Relaxed crystal structures

Co2CuSn (I4/mmm), relaxed in r2SCAN:
{"group": "I4/mmm", "cell": {"a": 4.137, "c": 6.212}, "sites": [["Co", "4d", 0, 0.5, 0.25], ["Cu", "2a", 0, 0, 0], ["Sn", "2b", 0, 0, 0.5]]}
